Relaxed structures from a DFT study of an adlayer of SiH on Si-terminated IrSi(011) (axes b < a < c)

They can include metastable forms and reference structures, such as a clean host or a free molecule. Learned potentials proposed many of the starting structures, and made any amorphous part.

A slab (H9Ir48Si57), relaxed in rev-vdW-DF2 with the first 48 atoms held:
114
Lattice="13.176 0 0 -5.5698 11.9409 0 0 0 25" pbc="T T F"
Si 6.923 2.416 6
Si -0.296 2.818 6
Si 2.237 5.401 6
Si 8.194 5.803 6
Si -2.449 8.386 6
Si 3.507 8.788 6
Si 6.04 11.371 6
Si -1.179 11.774 6
Ir 0.398 0.6 6.788
Ir 4.62 2.107 6.788
Ir 8.888 3.585 6.788
Ir -0.066 5.092 6.788
Ir 4.201 6.571 6.788
Ir 8.423 8.078 6.788
Ir -0.485 9.556 6.788
Ir 3.737 11.063 6.788
Ir 6.696 0.194 7.05
Ir 10.963 1.672 7.05
Ir 2.009 3.179 7.05
Ir 6.277 4.657 7.05
Ir -2.677 6.164 7.05
Ir 1.59 7.643 7.05
Ir 5.812 9.15 7.05
Ir -3.096 10.628 7.05
Si 2.703 0.961 7.837
Si 8.66 1.364 7.837
Si 11.193 3.947 7.837
Si 3.973 4.349 7.837
Si 6.506 6.932 7.837
Si -0.713 7.334 7.837
Si 1.82 9.917 7.837
Si 7.777 10.319 7.837
Si 12.434 0.724 8.916
Si 5.215 1.126 8.916
Si 7.747 3.709 8.916
Si 0.528 4.111 8.916
Si 3.061 6.694 8.916
Si 9.018 7.096 8.916
Si -1.625 9.68 8.916
Si 4.331 10.082 8.916
Ir 10.131 0.415 9.704
Ir 1.222 1.894 9.704
Ir 5.444 3.401 9.704
Ir 9.712 4.879 9.704
Ir 0.758 6.386 9.704
Ir 5.025 7.864 9.704
Ir -3.929 9.371 9.704
Ir 0.339 10.849 9.704
Ir -1.847 7.467 9.946
Ir 3.327 0.03 10.023
Ir 7.534 1.497 9.976
Ir -1.368 3.007 10.032
Ir 2.856 4.482 9.981
Ir 7.127 5.993 10.036
Ir 2.421 8.981 10.03
Ir 6.659 10.46 9.995
Si 3.525 2.304 10.707
Si -1.171 5.298 10.711
Si 7.334 8.273 10.746
Si 2.631 11.258 10.708
Si 9.505 2.654 10.787
Si 4.836 5.635 10.783
Si -4.538 11.61 10.753
Si 0.095 8.622 10.863
Si 6.166 2.509 11.788
Si 1.508 5.476 11.768
Si 3.966 8.073 11.845
Si -3.238 8.442 11.803
Si 5.247 11.467 11.781
Si 0.183 2.081 11.851
Si 8.664 5.085 11.878
Si -0.707 11.028 11.866
Ir 11.045 1.749 12.744
Ir 6.369 4.74 12.746
Ir -2.509 6.262 12.733
Ir 1.686 7.729 12.728
Ir -3 10.708 12.66
Ir 6.776 0.316 12.832
Ir 4.132 1.27 12.808
Ir 2.122 3.3 12.846
Ir -0.528 4.216 12.79
Ir 5.892 9.291 12.786
Ir 3.226 10.232 12.83
Ir 7.954 7.239 12.853
Ir 7.557 11.828 13.021
Ir 8.447 2.872 13.087
Ir 3.767 5.855 13.07
Ir -0.939 8.804 13.28
Si -0.173 6.497 13.448
Si 9.116 0.587 13.496
Si 4.446 3.565 13.512
Si 1.897 1.04 13.599
Si 10.411 4.022 13.587
Si 5.698 7.04 13.584
Si 8.205 9.606 13.562
Si 1.017 10.009 13.663
Si 11.525 0.494 14.725
Si 5.693 1.401 14.66
Si 6.813 3.51 14.749
Si 1.016 4.39 14.654
Si 2.147 6.503 14.734
Si 4.821 10.33 14.652
Si -2.644 9.752 14.756
Si -2.223 7.288 14.879
Si 8.706 7.867 15.075
H 5.35 0.796 15.994
H 0.666 3.82 15.999
H 4.516 9.709 15.987
H 11.733 1.144 16.061
H 6.96 4.168 16.09
H -1.617 6.744 16.138
H 2.268 7.152 16.082
H -2.597 10.409 16.101
H 8.036 7.93 16.415

A slab (H9Ir48Si57), relaxed in rev-vdW-DF2 with the first 48 atoms held:
114
Lattice="13.176 0 0 -5.5698 11.9409 0 0 0 25" pbc="T T F"
Si 6.923 2.416 6
Si -0.296 2.818 6
Si 2.237 5.401 6
Si 8.194 5.803 6
Si -2.449 8.386 6
Si 3.507 8.788 6
Si 6.04 11.371 6
Si -1.179 11.774 6
Ir 0.398 0.6 6.788
Ir 4.62 2.107 6.788
Ir 8.888 3.585 6.788
Ir -0.066 5.092 6.788
Ir 4.201 6.571 6.788
Ir 8.423 8.078 6.788
Ir -0.485 9.556 6.788
Ir 3.737 11.063 6.788
Ir 6.696 0.194 7.05
Ir 10.963 1.672 7.05
Ir 2.009 3.179 7.05
Ir 6.277 4.657 7.05
Ir -2.677 6.164 7.05
Ir 1.59 7.643 7.05
Ir 5.812 9.15 7.05
Ir -3.096 10.628 7.05
Si 2.703 0.961 7.837
Si 8.66 1.364 7.837
Si 11.193 3.947 7.837
Si 3.973 4.349 7.837
Si 6.506 6.932 7.837
Si -0.713 7.334 7.837
Si 1.82 9.917 7.837
Si 7.777 10.319 7.837
Si 12.434 0.724 8.916
Si 5.215 1.126 8.916
Si 7.747 3.709 8.916
Si 0.528 4.111 8.916
Si 3.061 6.694 8.916
Si 9.018 7.096 8.916
Si -1.625 9.68 8.916
Si 4.331 10.082 8.916
Ir 10.131 0.415 9.704
Ir 1.222 1.894 9.704
Ir 5.444 3.401 9.704
Ir 9.712 4.879 9.704
Ir 0.758 6.386 9.704
Ir 5.025 7.864 9.704
Ir -3.929 9.371 9.704
Ir 0.339 10.849 9.704
Ir 2.431 8.959 9.933
Ir 3.322 0.02 10.021
Ir 7.538 1.483 10.021
Ir -1.381 2.991 10.038
Ir 2.855 4.509 10.037
Ir 7.129 5.991 10.021
Ir -1.843 7.477 10.033
Ir 6.659 10.488 10.018
Si 3.504 2.303 10.71
Si 9.509 2.642 10.735
Si -1.184 5.273 10.736
Si 4.852 5.65 10.715
Si 7.292 8.283 10.705
Si 0.149 8.642 10.682
Si -4.519 11.612 10.706
Si 2.642 11.198 10.782
Si 0.105 2.019 11.792
Si 6.062 2.413 11.788
Si 8.598 5.032 11.839
Si 3.894 8.019 11.802
Si -3.342 8.411 11.787
Si -0.779 10.992 11.849
Si 1.328 5.396 11.866
Si 5.158 11.405 11.85
Ir 1.566 7.72 12.486
Ir 2.038 3.195 12.725
Ir 6.306 4.685 12.685
Ir 5.835 9.182 12.712
Ir -3.086 10.667 12.708
Ir 4.092 1.217 12.795
Ir 3.601 5.709 12.777
Ir 7.904 7.199 12.79
Ir -1.069 8.688 12.845
Ir 7.422 11.683 12.786
Ir 6.707 0.203 12.885
Ir 10.992 1.711 12.856
Ir 8.336 2.75 12.946
Ir -0.582 4.206 12.889
Ir -2.653 6.188 12.859
Ir 3.24 10.229 13.048
Si 4.33 3.532 13.53
Si 10.265 3.963 13.518
Si 5.632 6.898 13.511
Si 8.126 9.508 13.549
Si 0.913 9.851 13.526
Si 9.083 0.535 13.557
Si 1.815 0.925 13.572
Si -0.321 6.482 13.674
Si -2.542 9.385 14.641
Si 12.481 1.183 14.659
Si 5.61 1.361 14.664
Si 0.684 3.125 14.68
Si 6.749 3.455 14.676
Si 9.431 7.327 14.662
Si 4.516 9.014 14.719
Si 1.408 7.371 14.917
Si 3.644 6.734 15.029
H 1.06 8.685 15.619
H 12.089 0.614 15.994
H 5.251 0.798 16.01
H 1.134 3.667 16.006
H 7.015 4.104 16.002
H 9.072 6.739 15.997
H 5.128 9.478 16.013
H -2.182 10.004 15.96
H 4.14 5.984 16.233

A slab (H9Ir48Si57), relaxed in rev-vdW-DF2 with the first 48 atoms held:
114
Lattice="13.176 0 0 -5.5698 11.9409 0 0 0 25" pbc="T T F"
Si 6.923 2.416 6
Si -0.296 2.818 6
Si 2.237 5.401 6
Si 8.194 5.803 6
Si -2.449 8.386 6
Si 3.507 8.788 6
Si 6.04 11.371 6
Si -1.179 11.774 6
Ir 0.398 0.6 6.788
Ir 4.62 2.107 6.788
Ir 8.888 3.585 6.788
Ir -0.066 5.092 6.788
Ir 4.201 6.571 6.788
Ir 8.423 8.078 6.788
Ir -0.485 9.556 6.788
Ir 3.737 11.063 6.788
Ir 6.696 0.194 7.05
Ir 10.963 1.672 7.05
Ir 2.009 3.179 7.05
Ir 6.277 4.657 7.05
Ir -2.677 6.164 7.05
Ir 1.59 7.643 7.05
Ir 5.812 9.15 7.05
Ir -3.096 10.628 7.05
Si 2.703 0.961 7.837
Si 8.66 1.364 7.837
Si 11.193 3.947 7.837
Si 3.973 4.349 7.837
Si 6.506 6.932 7.837
Si -0.713 7.334 7.837
Si 1.82 9.917 7.837
Si 7.777 10.319 7.837
Si 12.434 0.724 8.916
Si 5.215 1.126 8.916
Si 7.747 3.709 8.916
Si 0.528 4.111 8.916
Si 3.061 6.694 8.916
Si 9.018 7.096 8.916
Si -1.625 9.68 8.916
Si 4.331 10.082 8.916
Ir 10.131 0.415 9.704
Ir 1.222 1.894 9.704
Ir 5.444 3.401 9.704
Ir 9.712 4.879 9.704
Ir 0.758 6.386 9.704
Ir 5.025 7.864 9.704
Ir -3.929 9.371 9.704
Ir 0.339 10.849 9.704
Ir 2.426 8.957 9.932
Ir 3.309 0.005 10.013
Ir 7.532 1.485 10.021
Ir -1.376 2.982 9.953
Ir 2.858 4.517 10.008
Ir 7.131 5.985 10.008
Ir -1.845 7.462 10.024
Ir 6.636 10.45 9.954
Si 3.486 2.295 10.704
Si 9.517 2.67 10.704
Si 4.85 5.649 10.7
Si 7.306 8.27 10.687
Si 0.14 8.636 10.676
Si -4.547 11.595 10.716
Si -1.189 5.239 10.758
Si 2.637 11.196 10.774
Si 0.105 1.99 11.802
Si 6.018 2.358 11.777
Si 3.868 8.001 11.792
Si -3.329 8.389 11.79
Si 5.193 11.337 11.838
Si 8.619 4.984 11.857
Si 1.302 5.39 11.859
Si -0.797 10.969 11.852
Ir 10.947 1.691 12.534
Ir 1.555 7.703 12.477
Ir 2.022 3.218 12.607
Ir 6.27 4.649 12.623
Ir 5.839 9.151 12.663
Ir -3.081 10.637 12.731
Ir 7.461 11.69 12.73
Ir 4.037 1.176 12.785
Ir 3.589 5.708 12.762
Ir 7.893 7.172 12.768
Ir -1.066 8.657 12.845
Ir 6.691 0.18 12.864
Ir 8.297 2.721 12.865
Ir -0.604 4.241 12.865
Ir -2.683 6.161 12.869
Ir 3.243 10.211 13.035
Si 9.089 0.543 13.471
Si 4.287 3.502 13.479
Si 5.629 6.865 13.484
Si 8.12 9.498 13.486
Si 0.907 9.836 13.518
Si 1.76 0.906 13.692
Si -0.352 6.465 13.7
Si 10.186 3.969 13.779
Si 5.558 1.337 14.641
Si 6.749 3.408 14.614
Si -2.536 9.35 14.643
Si 11.723 2.419 14.671
Si 0.889 2.895 14.697
Si 9.416 7.305 14.656
Si 4.536 8.996 14.694
Si 1.407 7.361 14.905
Si 3.649 6.724 15.013
H 1.064 8.675 15.609
H 1.385 3.578 15.94
H 7.045 4.073 15.926
H 5.211 0.785 15.994
H 11.309 1.884 16.013
H 9.036 6.709 15.982
H 5.168 9.463 15.976
H -2.157 9.949 15.966
H 4.152 5.966 16.209

A slab (H9Ir48Si57), relaxed in rev-vdW-DF2 with the first 48 atoms held:
114
Lattice="13.176 0 0 -5.5698 11.9409 0 0 0 25" pbc="T T F"
Si 6.923 2.416 6
Si -0.296 2.818 6
Si 2.237 5.401 6
Si 8.194 5.803 6
Si -2.449 8.386 6
Si 3.507 8.788 6
Si 6.04 11.371 6
Si -1.179 11.774 6
Ir 0.398 0.6 6.788
Ir 4.62 2.107 6.788
Ir 8.888 3.585 6.788
Ir -0.066 5.092 6.788
Ir 4.201 6.571 6.788
Ir 8.423 8.078 6.788
Ir -0.485 9.556 6.788
Ir 3.737 11.063 6.788
Ir 6.696 0.194 7.05
Ir 10.963 1.672 7.05
Ir 2.009 3.179 7.05
Ir 6.277 4.657 7.05
Ir -2.677 6.164 7.05
Ir 1.59 7.643 7.05
Ir 5.812 9.15 7.05
Ir -3.096 10.628 7.05
Si 2.703 0.961 7.837
Si 8.66 1.364 7.837
Si 11.193 3.947 7.837
Si 3.973 4.349 7.837
Si 6.506 6.932 7.837
Si -0.713 7.334 7.837
Si 1.82 9.917 7.837
Si 7.777 10.319 7.837
Si 12.434 0.724 8.916
Si 5.215 1.126 8.916
Si 7.747 3.709 8.916
Si 0.528 4.111 8.916
Si 3.061 6.694 8.916
Si 9.018 7.096 8.916
Si -1.625 9.68 8.916
Si 4.331 10.082 8.916
Ir 10.131 0.415 9.704
Ir 1.222 1.894 9.704
Ir 5.444 3.401 9.704
Ir 9.712 4.879 9.704
Ir 0.758 6.386 9.704
Ir 5.025 7.864 9.704
Ir -3.929 9.371 9.704
Ir 0.339 10.849 9.704
Ir 2.435 8.959 9.938
Ir 7.53 1.492 9.955
Ir -1.389 2.987 10.037
Ir 2.848 4.489 10.031
Ir 7.135 5.996 9.995
Ir -1.844 7.47 10.031
Ir 6.654 10.489 10.009
Ir -2.269 11.928 9.961
Si 3.5 2.273 10.726
Si -1.189 5.266 10.733
Si 4.853 5.632 10.708
Si 7.294 8.28 10.691
Si 0.146 8.637 10.675
Si -4.534 11.618 10.69
Si 9.49 2.629 10.75
Si 2.667 11.217 10.75
Si 0.085 2.022 11.796
Si 6.028 2.421 11.795
Si 8.61 5.011 11.834
Si 3.872 7.962 11.793
Si -3.344 8.374 11.78
Si -0.858 10.996 11.837
Si 1.319 5.373 11.866
Si 5.117 11.411 11.873
Ir 6.716 0.162 12.541
Ir 1.548 7.698 12.474
Ir 6.336 4.691 12.588
Ir 4.095 1.268 12.744
Ir 5.826 9.143 12.655
Ir -3.11 10.661 12.661
Ir 2.012 3.188 12.761
Ir 3.59 5.647 12.764
Ir 7.911 7.191 12.776
Ir -1.086 8.685 12.84
Ir 7.408 11.663 12.772
Ir 10.982 1.678 12.884
Ir 8.365 2.738 12.89
Ir -0.607 4.197 12.888
Ir -2.662 6.17 12.882
Ir 3.24 10.188 12.977
Si 0.918 9.873 13.436
Si 1.816 0.916 13.493
Si 10.261 3.934 13.546
Si 5.625 6.856 13.463
Si 8.103 9.492 13.533
Si 4.345 3.492 13.665
Si -0.324 6.468 13.674
Si 9.13 0.475 13.825
Si -2.563 9.402 14.62
Si 7.026 1.201 14.663
Si 12.474 1.157 14.665
Si 0.644 3.123 14.688
Si 6.527 3.54 14.683
Si 9.42 7.339 14.66
Si 4.491 8.979 14.66
Si 1.411 7.348 14.91
Si 3.638 6.684 14.997
H 1.071 8.615 15.675
H 6.951 4.276 15.921
H 5.088 9.478 15.947
H -2.211 10.042 15.931
H 6.747 0.617 16.018
H 12.08 0.567 15.989
H 1.059 3.682 16.018
H 9.045 6.775 16.001
H 4.166 5.967 16.208

A slab (H10Ir48Si58), relaxed in rev-vdW-DF2 with the first 48 atoms held:
116
Lattice="13.176 0 0 -5.5698 11.9409 0 0 0 25" pbc="T T F"
Si 6.923 2.416 6
Si -0.296 2.818 6
Si 2.237 5.401 6
Si 8.194 5.803 6
Si -2.449 8.386 6
Si 3.507 8.788 6
Si 6.04 11.371 6
Si -1.179 11.774 6
Ir 0.398 0.6 6.788
Ir 4.62 2.107 6.788
Ir 8.888 3.585 6.788
Ir -0.066 5.092 6.788
Ir 4.201 6.571 6.788
Ir 8.423 8.078 6.788
Ir -0.485 9.556 6.788
Ir 3.737 11.063 6.788
Ir 6.696 0.194 7.05
Ir 10.963 1.672 7.05
Ir 2.009 3.179 7.05
Ir 6.277 4.657 7.05
Ir -2.677 6.164 7.05
Ir 1.59 7.643 7.05
Ir 5.812 9.15 7.05
Ir -3.096 10.628 7.05
Si 2.703 0.961 7.837
Si 8.66 1.364 7.837
Si 11.193 3.947 7.837
Si 3.973 4.349 7.837
Si 6.506 6.932 7.837
Si -0.713 7.334 7.837
Si 1.82 9.917 7.837
Si 7.777 10.319 7.837
Si 12.434 0.724 8.916
Si 5.215 1.126 8.916
Si 7.747 3.709 8.916
Si 0.528 4.111 8.916
Si 3.061 6.694 8.916
Si 9.018 7.096 8.916
Si -1.625 9.68 8.916
Si 4.331 10.082 8.916
Ir 10.131 0.415 9.704
Ir 1.222 1.894 9.704
Ir 5.444 3.401 9.704
Ir 9.712 4.879 9.704
Ir 0.758 6.386 9.704
Ir 5.025 7.864 9.704
Ir -3.929 9.371 9.704
Ir 0.339 10.849 9.704
Ir 7.526 1.474 9.938
Ir 2.428 8.955 9.922
Ir 3.331 0.029 10.042
Ir 11.773 2.994 10.021
Ir 2.857 4.518 10.031
Ir 7.14 5.998 10.029
Ir -1.84 7.476 10.02
Ir 6.668 10.488 10.017
Si 3.519 2.314 10.736
Si -1.186 5.267 10.737
Si 4.861 5.651 10.7
Si 7.299 8.287 10.708
Si 0.145 8.638 10.697
Si -4.512 11.614 10.705
Si 9.446 2.633 10.849
Si 2.66 11.2 10.79
Si 0.099 2.042 11.768
Si 6.103 2.428 11.796
Si 3.906 8.057 11.798
Si -3.314 8.432 11.79
Si 5.186 11.399 11.828
Si 8.627 5.024 11.858
Si 1.322 5.434 11.859
Si -0.789 10.999 11.863
Ir 1.59 7.748 12.508
Ir 6.791 0.206 12.647
Ir 2.03 3.23 12.666
Ir 6.348 4.697 12.681
Ir 5.866 9.194 12.719
Ir -3.076 10.678 12.729
Ir 4.104 1.228 12.81
Ir 11.026 1.743 12.773
Ir 3.61 5.741 12.759
Ir -2.632 6.219 12.836
Ir 7.923 7.207 12.786
Ir 7.44 11.697 12.788
Ir -0.584 4.236 12.914
Ir -1.035 8.732 12.904
Ir 3.293 10.237 13.116
Ir 8.367 2.737 13.292
Si 1.815 0.963 13.536
Si 4.288 3.614 13.536
Si 5.646 6.919 13.49
Si 0.966 9.895 13.49
Si 9.238 0.513 13.609
Si 10.301 4.012 13.618
Si 8.143 9.515 13.558
Si -0.299 6.505 13.689
Si 12.481 1.227 14.628
Si 0.723 3.139 14.661
Si 9.454 7.33 14.655
Si 4.557 8.994 14.744
Si -2.55 9.403 14.673
Si 6.993 1.206 14.786
Si 6.668 3.708 14.751
Si 1.434 7.367 14.94
Si 4.777 1.903 15.045
Si 3.666 6.715 15.025
H 1.106 8.618 15.732
H 7.562 0.617 16.043
H 12.061 0.68 15.964
H 1.206 3.651 15.987
H 9.103 6.717 15.982
H 5.178 9.434 16.04
H -2.231 10.032 15.999
H 6.767 4.304 16.119
H 4.198 5.947 16.203
H 4.112 1.877 16.387

A slab (H10Ir48Si58), relaxed in rev-vdW-DF2 with the first 48 atoms held:
116
Lattice="13.176 0 0 -5.5698 11.9409 0 0 0 25" pbc="T T F"
Si 6.923 2.416 6
Si -0.296 2.818 6
Si 2.237 5.401 6
Si 8.194 5.803 6
Si -2.449 8.386 6
Si 3.507 8.788 6
Si 6.04 11.371 6
Si -1.179 11.774 6
Ir 0.398 0.6 6.788
Ir 4.62 2.107 6.788
Ir 8.888 3.585 6.788
Ir -0.066 5.092 6.788
Ir 4.201 6.571 6.788
Ir 8.423 8.078 6.788
Ir -0.485 9.556 6.788
Ir 3.737 11.063 6.788
Ir 6.696 0.194 7.05
Ir 10.963 1.672 7.05
Ir 2.009 3.179 7.05
Ir 6.277 4.657 7.05
Ir -2.677 6.164 7.05
Ir 1.59 7.643 7.05
Ir 5.812 9.15 7.05
Ir -3.096 10.628 7.05
Si 2.703 0.961 7.837
Si 8.66 1.364 7.837
Si 11.193 3.947 7.837
Si 3.973 4.349 7.837
Si 6.506 6.932 7.837
Si -0.713 7.334 7.837
Si 1.82 9.917 7.837
Si 7.777 10.319 7.837
Si 12.434 0.724 8.916
Si 5.215 1.126 8.916
Si 7.747 3.709 8.916
Si 0.528 4.111 8.916
Si 3.061 6.694 8.916
Si 9.018 7.096 8.916
Si -1.625 9.68 8.916
Si 4.331 10.082 8.916
Ir 10.131 0.415 9.704
Ir 1.222 1.894 9.704
Ir 5.444 3.401 9.704
Ir 9.712 4.879 9.704
Ir 0.758 6.386 9.704
Ir 5.025 7.864 9.704
Ir -3.929 9.371 9.704
Ir 0.339 10.849 9.704
Ir 11.779 2.957 9.932
Ir 2.426 8.952 9.927
Ir 3.326 0.025 10.017
Ir 7.538 1.485 10.002
Ir 2.86 4.529 10.043
Ir 7.127 5.999 10.021
Ir -1.831 7.454 10.032
Ir 6.663 10.5 10.028
Si 3.5 2.316 10.686
Si 9.511 2.651 10.743
Si 4.853 5.659 10.726
Si 7.29 8.292 10.704
Si 0.149 8.632 10.692
Si -4.522 11.631 10.734
Si -1.158 5.195 10.835
Si 2.648 11.195 10.786
Si 0.084 2.061 11.799
Si 6.085 2.452 11.78
Si 8.597 5.076 11.821
Si 3.895 8.051 11.804
Si -3.312 8.415 11.773
Si -0.754 11.006 11.837
Si 1.303 5.433 11.895
Si 5.166 11.422 11.866
Ir 1.584 7.755 12.528
Ir 10.954 1.802 12.691
Ir 2.037 3.23 12.685
Ir 6.308 4.725 12.694
Ir 5.84 9.203 12.717
Ir -3.061 10.688 12.657
Ir 6.723 0.243 12.849
Ir 4.114 1.24 12.767
Ir 3.601 5.738 12.793
Ir 7.911 7.228 12.799
Ir 7.414 11.71 12.809
Ir -2.635 6.25 12.861
Ir -1.042 8.725 12.873
Ir 8.323 2.809 12.984
Ir 3.261 10.275 13.084
Ir -0.575 4.269 13.16
Si 9.089 0.596 13.532
Si 4.344 3.553 13.508
Si 10.197 4.069 13.54
Si 5.633 6.929 13.514
Si 8.154 9.535 13.501
Si 0.935 9.904 13.534
Si 1.909 0.932 13.588
Si -0.295 6.571 13.759
Si 5.609 1.372 14.646
Si -2.55 9.447 14.631
Si 0.983 3.187 14.744
Si 6.726 3.478 14.693
Si 9.44 7.377 14.665
Si 4.541 9.04 14.735
Si 11.81 2.476 14.822
Si 0.098 0.666 15.036
Si 3.659 6.761 15.045
Si 1.444 7.467 14.973
H 1.128 8.796 15.66
H -2.226 10.092 15.948
H 5.236 0.797 15.984
H 6.971 4.118 16.026
H 9.084 6.801 16.007
H 5.17 9.491 16.028
H 11.066 2.807 16.082
H 1.519 3.552 16.096
H 4.162 6.016 16.25
H 0.303 0.038 16.381

A slab (H10Ir48Si58), relaxed in rev-vdW-DF2 with the first 48 atoms held:
116
Lattice="13.176 0 0 -5.5698 11.9409 0 0 0 25" pbc="T T F"
Si 6.923 2.416 6
Si -0.296 2.818 6
Si 2.237 5.401 6
Si 8.194 5.803 6
Si -2.449 8.386 6
Si 3.507 8.788 6
Si 6.04 11.371 6
Si -1.179 11.774 6
Ir 0.398 0.6 6.788
Ir 4.62 2.107 6.788
Ir 8.888 3.585 6.788
Ir -0.066 5.092 6.788
Ir 4.201 6.571 6.788
Ir 8.423 8.078 6.788
Ir -0.485 9.556 6.788
Ir 3.737 11.063 6.788
Ir 6.696 0.194 7.05
Ir 10.963 1.672 7.05
Ir 2.009 3.179 7.05
Ir 6.277 4.657 7.05
Ir -2.677 6.164 7.05
Ir 1.59 7.643 7.05
Ir 5.812 9.15 7.05
Ir -3.096 10.628 7.05
Si 2.703 0.961 7.837
Si 8.66 1.364 7.837
Si 11.193 3.947 7.837
Si 3.973 4.349 7.837
Si 6.506 6.932 7.837
Si -0.713 7.334 7.837
Si 1.82 9.917 7.837
Si 7.777 10.319 7.837
Si 12.434 0.724 8.916
Si 5.215 1.126 8.916
Si 7.747 3.709 8.916
Si 0.528 4.111 8.916
Si 3.061 6.694 8.916
Si 9.018 7.096 8.916
Si -1.625 9.68 8.916
Si 4.331 10.082 8.916
Ir 10.131 0.415 9.704
Ir 1.222 1.894 9.704
Ir 5.444 3.401 9.704
Ir 9.712 4.879 9.704
Ir 0.758 6.386 9.704
Ir 5.025 7.864 9.704
Ir -3.929 9.371 9.704
Ir 0.339 10.849 9.704
Ir 7.526 1.492 9.908
Ir 2.431 8.951 9.949
Ir 3.307 0.009 9.996
Ir 11.776 2.984 10.041
Ir 2.849 4.491 10.031
Ir 7.14 6.004 9.982
Ir -1.843 7.472 10.029
Ir 6.655 10.49 10.011
Si -1.186 5.265 10.729
Si 4.848 5.641 10.692
Si 7.293 8.284 10.684
Si 0.154 8.624 10.693
Si 2.683 11.213 10.702
Si -4.535 11.616 10.697
Si 3.517 2.278 10.761
Si 9.459 2.629 10.79
Si 0.075 2.01 11.789
Si 6.041 2.423 11.799
Si 8.616 5.006 11.831
Si 3.853 7.964 11.795
Si -3.35 8.376 11.777
Si -0.861 10.943 11.809
Si 1.325 5.39 11.869
Si 5.108 11.408 11.882
Ir 6.733 0.169 12.374
Ir 6.326 4.708 12.521
Ir 1.536 7.703 12.532
Ir 2.043 3.169 12.722
Ir 5.808 9.149 12.651
Ir -3.123 10.654 12.676
Ir 3.594 5.648 12.767
Ir 7.906 7.192 12.764
Ir -1.102 8.691 12.834
Ir 7.402 11.665 12.781
Ir 4.126 1.205 12.905
Ir 10.961 1.67 12.899
Ir -0.588 4.177 12.875
Ir -2.653 6.17 12.876
Ir 8.34 2.756 13.009
Ir 3.188 10.19 12.963
Si 5.617 6.866 13.44
Si 1.801 0.919 13.513
Si 10.275 3.941 13.538
Si 8.091 9.489 13.544
Si 0.882 9.932 13.541
Si 4.386 3.517 13.708
Si -0.323 6.457 13.678
Si 9.012 0.483 13.77
Si 5.668 0.405 14.559
Si 4.446 8.998 14.644
Si -2.581 9.368 14.624
Si 12.466 1.167 14.668
Si 0.681 3.114 14.671
Si 6.578 3.703 14.678
Si 9.401 7.314 14.657
Si 3.632 6.685 15.001
Si 1.39 7.29 14.963
H 0.224 10.729 14.98
Si 7.584 1.539 15.298
H 6.965 4.597 15.82
H 1.056 8.512 15.785
H 5.019 9.529 15.93
H -2.208 10.007 15.931
H 12.122 0.59 16.011
H 1.116 3.665 15.998
H 9.019 6.745 15.993
H 4.203 5.971 16.195
H 8.003 1.94 16.689

A slab (H12Ir48Si60), relaxed in rev-vdW-DF2 with the first 48 atoms held:
120
Lattice="13.176 0 0 -5.5698 11.9409 0 0 0 25" pbc="T T F"
Si 6.923 2.416 6
Si -0.296 2.818 6
Si 2.237 5.401 6
Si 8.194 5.803 6
Si -2.449 8.386 6
Si 3.507 8.788 6
Si 6.04 11.371 6
Si -1.179 11.774 6
Ir 0.398 0.6 6.788
Ir 4.62 2.107 6.788
Ir 8.888 3.585 6.788
Ir -0.066 5.092 6.788
Ir 4.201 6.571 6.788
Ir 8.423 8.078 6.788
Ir -0.485 9.556 6.788
Ir 3.737 11.063 6.788
Ir 6.696 0.194 7.05
Ir 10.963 1.672 7.05
Ir 2.009 3.179 7.05
Ir 6.277 4.657 7.05
Ir -2.677 6.164 7.05
Ir 1.59 7.643 7.05
Ir 5.812 9.15 7.05
Ir -3.096 10.628 7.05
Si 2.703 0.961 7.837
Si 8.66 1.364 7.837
Si 11.193 3.947 7.837
Si 3.973 4.349 7.837
Si 6.506 6.932 7.837
Si -0.713 7.334 7.837
Si 1.82 9.917 7.837
Si 7.777 10.319 7.837
Si 12.434 0.724 8.916
Si 5.215 1.126 8.916
Si 7.747 3.709 8.916
Si 0.528 4.111 8.916
Si 3.061 6.694 8.916
Si 9.018 7.096 8.916
Si -1.625 9.68 8.916
Si 4.331 10.082 8.916
Ir 10.131 0.415 9.704
Ir 1.222 1.894 9.704
Ir 5.444 3.401 9.704
Ir 9.712 4.879 9.704
Ir 0.758 6.386 9.704
Ir 5.025 7.864 9.704
Ir -3.929 9.371 9.704
Ir 0.339 10.849 9.704
Ir 7.514 1.471 9.934
Ir 11.767 2.973 9.936
Ir 2.431 8.963 9.943
Ir 3.333 0.026 10.021
Ir 2.856 4.523 10.029
Ir 7.136 6.003 10.013
Ir -1.832 7.456 10.019
Ir 6.668 10.495 10.028
Si 3.525 2.308 10.705
Si 4.863 5.647 10.701
Si 7.298 8.288 10.696
Si 0.143 8.632 10.69
Si -4.514 11.626 10.726
Si 9.434 2.655 10.823
Si -1.176 5.206 10.809
Si 2.646 11.222 10.768
Si 0.063 2.034 11.771
Si 6.179 2.44 11.822
Si 8.596 5.043 11.838
Si 3.901 8.027 11.794
Si -3.309 8.421 11.769
Si -0.755 11.019 11.847
Si 5.158 11.376 11.849
Si 1.276 5.42 11.87
Ir 1.562 7.721 12.522
Ir 10.914 1.749 12.573
Ir 2.006 3.237 12.642
Ir -3.055 10.687 12.649
Ir 6.804 0.231 12.698
Ir 6.31 4.751 12.668
Ir 5.873 9.183 12.701
Ir 4.124 1.263 12.793
Ir 3.583 5.758 12.755
Ir -2.622 6.26 12.811
Ir 7.925 7.218 12.777
Ir 7.422 11.701 12.795
Ir -1.037 8.74 12.891
Ir 3.281 10.185 12.988
Ir -0.631 4.225 13.124
Ir 8.312 2.83 13.33
Si 4.314 3.607 13.399
Si 0.965 9.895 13.448
Si 1.908 0.935 13.549
Si 5.644 6.932 13.509
Si 8.161 9.525 13.517
Si 10.185 4.131 13.64
Si 9.225 0.491 13.712
Si -0.305 6.537 13.735
Si 9.455 7.366 14.637
Si -2.563 9.45 14.636
Si 11.767 2.366 14.696
Si 0.935 3.191 14.692
Si 4.524 9.029 14.705
Si 6.589 3.661 14.767
Si 0.151 0.661 15.036
Si 3.656 6.738 15.02
Si 1.431 7.404 14.972
Si 6.358 0.354 15.077
Si 4.736 1.992 15.104
Si 8.306 1.503 15.516
H 1.135 8.676 15.735
H 0.364 11.031 15.798
H 11.008 2.655 15.958
H 9.111 6.765 15.972
H 5.126 9.528 15.993
H -2.279 10.101 15.959
H 1.389 3.612 16.056
H 6.733 4.418 16.056
H 3.761 2.193 16.226
H 4.185 5.971 16.201
H 0.347 0.074 16.4
H 8.786 2.093 16.809
